Relaxed structures from a DFT study of dicobalt hexacarbonyl tert-butylacetylene adsorbed on bare Ir(111)

They can include metastable forms and reference structures, such as a clean host or a free molecule. Learned potentials proposed many of the starting structures, and made any amorphous part.

A slab (C12Co2H10Ir100O6), relaxed in vdW-DF2 with the first 50 atoms held:
130
Lattice="14.0913 0 0 -7.0457 12.2034 0 0 0 32.2276" pbc="T T F"
Ir 0 1.627 5.198
Ir 2.818 1.627 5.198
Ir 5.637 1.627 5.198
Ir 8.455 1.627 5.198
Ir 11.273 1.627 5.198
Ir -1.409 4.068 5.198
Ir 1.409 4.068 5.198
Ir 4.227 4.068 5.198
Ir 7.045 4.068 5.198
Ir 9.864 4.068 5.198
Ir -2.818 6.509 5.198
Ir 0 6.509 5.198
Ir 2.818 6.509 5.198
Ir 5.637 6.509 5.198
Ir 8.455 6.509 5.198
Ir -4.227 8.949 5.198
Ir -1.409 8.949 5.198
Ir 1.409 8.949 5.198
Ir 4.227 8.949 5.198
Ir 7.045 8.949 5.198
Ir -5.637 11.39 5.198
Ir -2.818 11.39 5.198
Ir 0 11.39 5.198
Ir 2.818 11.39 5.198
Ir 5.637 11.39 5.198
Ir 1.409 0.814 7.499
Ir 4.227 0.814 7.499
Ir 7.045 0.814 7.499
Ir 9.864 0.814 7.499
Ir 12.682 0.814 7.499
Ir 0 3.254 7.499
Ir 2.818 3.254 7.499
Ir 5.637 3.254 7.499
Ir 8.455 3.254 7.499
Ir 11.273 3.254 7.499
Ir -1.409 5.695 7.499
Ir 1.409 5.695 7.499
Ir 4.227 5.695 7.499
Ir 7.045 5.695 7.499
Ir 9.864 5.695 7.499
Ir -2.818 8.136 7.499
Ir 0 8.136 7.499
Ir 2.818 8.136 7.499
Ir 5.637 8.136 7.499
Ir 8.455 8.136 7.499
Ir -4.227 10.577 7.499
Ir -1.409 10.577 7.499
Ir 1.409 10.577 7.499
Ir 4.227 10.577 7.499
Ir 7.045 10.577 7.499
Ir 2.827 0.005 9.742
Ir 8.442 0.016 9.749
Ir 11.265 0.004 9.738
Ir 14.089 0 9.739
Ir 1.422 2.443 9.741
Ir 12.666 2.447 9.743
Ir -0.003 4.879 9.745
Ir -1.426 7.313 9.746
Ir 1.422 7.312 9.749
Ir 5.639 9.748 9.743
Ir 8.451 9.75 9.739
Ir -2.822 9.766 9.738
Ir -0.004 9.766 9.728
Ir 2.82 9.758 9.741
Ir 5.64 0.017 9.763
Ir 4.249 2.454 9.777
Ir 7.042 2.468 9.751
Ir 9.841 2.461 9.773
Ir 2.866 4.866 9.794
Ir 5.658 4.91 9.832
Ir 8.431 4.908 9.826
Ir 11.226 4.872 9.788
Ir 4.243 7.301 9.766
Ir 7.045 7.315 9.788
Ir 9.845 7.306 9.77
Ir -0.01 1.625 12.004
Ir 2.74 1.615 11.986
Ir 11.286 1.587 11.991
Ir -1.371 4.066 11.995
Ir 1.365 4.06 12.001
Ir -2.77 6.532 12.007
Ir -0.005 6.525 12.006
Ir 2.768 6.522 12.007
Ir -1.399 8.944 12.008
Ir 1.399 8.939 12.007
Ir -4.198 9.013 11.995
Ir 4.196 9.001 11.992
Ir 7.044 9.012 11.988
Ir 0.03 11.306 11.995
Ir -5.66 11.395 12.009
Ir 2.818 11.388 12.008
Ir 5.64 11.398 12.002
Ir 5.632 1.591 12.126
Ir 8.492 1.563 12.103
Ir 7.047 4.075 12.098
Ir -2.835 11.357 12.063
Ir 4.111 4.068 12.323
Ir 9.969 4.069 12.29
Ir 5.578 6.568 12.384
Ir 8.507 6.581 12.384
H 4.741 0.444 13.209
C 7.093 2.361 13.429
C 5.407 7.194 14.14
C 8.659 7.188 14.149
C 10.271 3.811 14.249
C 3.886 3.67 14.278
Co 5.802 4.236 14.4
Co 8.316 4.286 14.391
C 7.102 2.703 14.79
H -0.411 12.102 14.84
O 11.096 3.529 15.045
O 3.115 3.263 15.073
H 9.031 0.801 15.156
O 5.299 7.672 15.194
O 8.756 7.668 15.203
H 5.247 0.769 15.526
C 6.284 0.472 15.7
C 7.191 1.709 15.975
C 8.667 1.21 16.102
C 5.497 4.83 16.061
C 8.627 4.821 16.069
H 9.339 2.009 16.413
H -0.738 12.018 16.572
H 8.707 0.418 16.854
O 8.856 5.211 17.128
O 5.282 5.285 17.097
C 6.75 2.309 17.332
H 5.684 2.541 17.334
H 7.306 3.205 17.601
H 6.927 1.568 18.114
